Relaxed crystal structures

HgF2 (Fm-3m), relaxed in r2SCAN:
{"group": "Fm-3m", "cell": {"a": 5.547}, "sites": [["Hg", "4a", 0, 0, 0], ["F", "8c", 0.25, 0.25, 0.25]]}

HgF2 (Pnma), relaxed in r2SCAN:
{"group": "Pnma", "cell": {"a": 5.983, "b": 3.656, "c": 7.11}, "sites": [["Hg", "4c", 0.2566, 0.25, 0.1115], ["F", "4c", 0.8588, 0.25, 0.0771], ["F", "4c", 0.48, 0.25, 0.8347]]}

HgThF6 (P-6m2), relaxed in r2SCAN:
{"group": "P-6m2", "cell": {"a": 4.104, "c": 7.197}, "sites": [["Th", "1c", "1/3", "2/3", 0], ["Hg", "1f", "2/3", "1/3", 0.5], ["F", "1a", 0, 0, 0], ["F", "1b", 0, 0, 0.5], ["F", "2h", "1/3", "2/3", 0.3044], ["F", "2i", "2/3", "1/3", 0.1599]]}

Hg2Mn2OF6 (Fd-3m), relaxed in r2SCAN:
{"group": "Fd-3m", "origin": 2, "cell": {"a": 10.689}, "sites": [["Hg", "16c", 0, 0, 0], ["Mn", "16d", 0.5, 0.5, 0.5], ["O", "8a", 0.125, 0.125, 0.125], ["F", "48f", 0.4352, 0.125, 0.125]]}

Hg2ThOF6 (Fd-3m), relaxed in r2SCAN:
{"group": "Fd-3m", "origin": 2, "cell": {"a": 10.594}, "sites": [["Hg", "16c", 0, 0, 0], ["Th", "8b", 0.375, 0.375, 0.375], ["O", "8a", 0.125, 0.125, 0.125], ["F", "48f", 0.4144, 0.125, 0.125]]}

LuHg2F7 (Fd-3m), relaxed in r2SCAN:
{"group": "Fd-3m", "origin": 2, "cell": {"a": 10.301}, "sites": [["Hg", "16c", 0, 0, 0], ["Lu", "8b", 0.375, 0.375, 0.375], ["F", "8a", 0.125, 0.125, 0.125], ["F", "48f", 0.4136, 0.125, 0.125]]}

LuHg2F7 (Imm2), relaxed in r2SCAN:
{"group": "Imm2", "cell": {"a": 3.794, "b": 5.708, "c": 11.597}, "sites": [["Lu", "2a", 0, 0, 0], ["Hg", "2a", 0, 0, 0.3064], ["Hg", "2a", 0, 0, 0.6586], ["F", "4d", 0, 0.2683, 0.4753], ["F", "4d", 0, 0.2782, 0.1358], ["F", "4d", 0, 0.2263, 0.8374], ["F", "2b", 0, 0.5, 0.6587]]}

HgZrF6 (I41/amd), relaxed in r2SCAN:
{"group": "I4_1/amd", "origin": 2, "cell": {"a": 7.534, "c": 7.364}, "sites": [["Hg", "4a", 0, 0.75, 0.125], ["Zr", "4b", 0, 0.25, 0.375], ["F", "8d", 0, 0, 0.5], ["F", "16h", 0, 0.0619, 0.1616]]}

HgZrF6 (I4122), relaxed in r2SCAN:
{"group": "I4_122", "cell": {"a": 7.396, "c": 7.332}, "sites": [["Zr", "4a", 0, 0, 0], ["Hg", "4b", 0, 0, 0.5], ["F", "8f", 0.0637, 0.25, 0.125], ["F", "16g", 0.1896, 0.9549, 0.2076]]}

PbHgF6 (R-3), relaxed in PBEsol:
{"group": "R-3", "cell": {"a": 5.462, "c": 15.478}, "sites": [["Pb", "3a", 0, 0, 0], ["Hg", "3b", 0, 0, 0.5], ["F", "18f", 0.304, 0.3174, 0.0788]]}

PbHgF6 (I4122), relaxed in PBEsol:
{"group": "I4_122", "cell": {"a": 7.509, "c": 7.398}, "sites": [["Pb", "4a", 0, 0, 0], ["Hg", "4b", 0, 0, 0.5], ["F", "8f", 0.0749, 0.25, 0.125], ["F", "16g", 0.1895, 0.9517, 0.2153]]}

HgThF6 (P21/m), relaxed in r2SCAN:
{"group": "P2_1/m", "cell": {"a": 6.754, "b": 7.107, "c": 4.495, "beta": 90.36}, "sites": [["Th", "2e", 0.3564, 0.25, 0.0709], ["Hg", "2e", 0.8685, 0.25, 0.4529], ["F", "2e", 0.4986, 0.25, 0.5815], ["F", "2e", 0.0362, 0.25, 0.909], ["F", "4f", 0.172, 0.0605, 0.3852], ["F", "4f", 0.6569, 0.0662, 0.1146]]}

PbHgF6 (P21/m), relaxed in PBEsol:
{"group": "P2_1/m", "cell": {"a": 5.922, "b": 7.133, "c": 4.996, "beta": 86.49}, "sites": [["Pb", "2e", 0.3747, 0.25, 0.0452], ["Hg", "2e", 0.8742, 0.25, 0.4687], ["F", "2e", 0.527, 0.25, 0.6514], ["F", "2e", 0.0699, 0.25, 0.8657], ["F", "4f", 0.1805, 0.0699, 0.3228], ["F", "4f", 0.6438, 0.0706, 0.1536]]}

HgThF6 (P21/m), relaxed in PBEsol:
{"group": "P2_1/m", "cell": {"a": 6.705, "b": 7.088, "c": 4.508, "beta": 90.34}, "sites": [["Th", "2e", 0.3582, 0.25, 0.0717], ["Hg", "2e", 0.8686, 0.25, 0.4544], ["F", "2e", 0.4963, 0.25, 0.5837], ["F", "2e", 0.0416, 0.25, 0.9009], ["F", "4f", 0.1713, 0.0594, 0.3776], ["F", "4f", 0.6564, 0.0655, 0.1185]]}
